Relaxed structures: BeOsSi

Films of BeOsSi were cut with (100) or (110) faces. Each has the bulk's composition, and bare surfaces. The in-plane lattice was held at the bulk's, and all atoms relaxed.

BeOsSi (I4mm), relaxed in SG4 (VASP):
{"group": "I4mm", "cell": {"a": 2.979, "c": 7.596}, "sites": [["Be", "2a", 0, 0, 0.664], ["Os", "2a", 0, 0, 0.0003], ["Si", "2a", 0, 0, 0.3281]]}

The (100) surface of BeOsSi (I4mm), 8.9 Å film, relaxed in r2SCAN (VASP):
18
Lattice="7.5961 0 0 0 2.9905 0 0 0 20.4568" pbc="T T F"
Os 3.845 1.495 6.594
Si 6.213 1.495 6.563
Be 1.319 1.495 6.736
Si 2.545 0 7.913
Os 7.575 0 7.94
Be 4.998 0 7.972
Be 1.244 1.495 9.45
Os 3.792 1.495 9.525
Si 6.277 1.495 9.51
Si 2.479 0 10.946
Os 7.59 0 10.932
Be 5.042 0 11.007
Be 1.2 1.495 12.485
Os 3.777 1.495 12.517
Si 6.343 1.495 12.544
Be 5.117 0 13.721
Os 0.047 0 13.863
Si 2.415 0 13.894

The (100) surface of BeOsSi (I4mm), 8.9 Å film, relaxed in PBEsol (GPAW):
18
Lattice="7.6025 0 0 0 2.9826 0 0 0 20.4568" pbc="T T F"
Os 3.847 1.491 6.606
Si 6.217 1.491 6.551
Be 1.32 1.491 6.712
Si 2.538 0 7.925
Os 7.586 0 7.943
Be 5.01 0 7.979
Be 1.244 1.491 9.453
Os 3.796 1.491 9.527
Si 6.282 1.491 9.508
Si 2.481 0 10.949
Os 7.598 0 10.93
Be 5.045 0 11.004
Be 1.209 1.491 12.478
Os 3.785 1.491 12.514
Si 6.339 1.491 12.532
Be 5.121 0 13.745
Os 0.045 0 13.851
Si 2.416 0 13.906

The (100) surface of BeOsSi (I4mm), 8.9 Å film, relaxed in SG4 (VASP):
18
Lattice="7.5956 0 0 0 2.9791 0 0 0 20.4568" pbc="T T F"
Os 3.842 1.49 6.608
Si 6.21 1.49 6.562
Be 1.32 1.49 6.718
Si 2.534 0 7.931
Os 7.58 0 7.949
Be 5.005 0 7.982
Be 1.245 1.49 9.454
Os 3.794 1.49 9.527
Si 6.274 1.49 9.507
Si 2.477 0 10.949
Os 7.591 0 10.93
Be 5.043 0 11.002
Be 1.207 1.49 12.475
Os 3.782 1.49 12.508
Si 6.332 1.49 12.526
Be 5.117 0 13.739
Os 0.044 0 13.849
Si 2.413 0 13.895

The (110) surface of BeOsSi (I4mm), 10.5 Å film, relaxed in r2SCAN (VASP):
15
Lattice="4.2292 0 0 -2.1146 3.798 0 0 0 21.4365" pbc="T T F"
Be 0 1.242 6.487
Si 2.115 2.496 6.481
Os 0 3.786 6.572
Os 0 0.006 8.624
Be 2.115 1.236 8.567
Si 0 2.504 8.608
Os 2.115 0.01 10.718
Be 0 1.253 10.718
Si 2.115 2.496 10.718
Os 0 0.006 12.812
Si 0 2.504 12.829
Be 2.115 1.236 12.87
Be 0 1.242 14.949
Os 0 3.786 14.865
Si 2.115 2.496 14.956

The (110) surface of BeOsSi (I4mm), 10.5 Å film, relaxed in PBEsol (GPAW):
15
Lattice="4.218 0 0 -2.109 3.8012 0 0 0 21.4365" pbc="T T F"
Be 0 1.235 6.483
Si 2.109 2.501 6.483
Os 0 3.793 6.585
Os 0 0.008 8.63
Be 2.109 1.242 8.572
Si 0 2.5 8.612
Os 2.109 0.014 10.718
Be 0 1.255 10.718
Si 2.109 2.495 10.718
Os 0 0.008 12.807
Si 0 2.5 12.824
Be 2.109 1.242 12.864
Os 0 3.793 14.852
Be 0 1.235 14.953
Si 2.109 2.501 14.953

The (110) surface of BeOsSi (I4mm), 10.5 Å film, relaxed in SG4 (VASP):
15
Lattice="4.2131 0 0 -2.1066 3.7978 0 0 0 21.4365" pbc="T T F"
Be 0 1.242 6.497
Si 2.107 2.493 6.495
Os 0 3.789 6.588
Os 0 0.008 8.632
Be 2.107 1.24 8.576
Si 0 2.497 8.616
Os 2.107 0.013 10.718
Be 0 1.255 10.718
Si 2.107 2.491 10.718
Os 0 0.008 12.804
Si 0 2.497 12.821
Be 2.107 1.24 12.86
Os 0 3.789 14.848
Be 0 1.242 14.94
Si 2.107 2.493 14.942
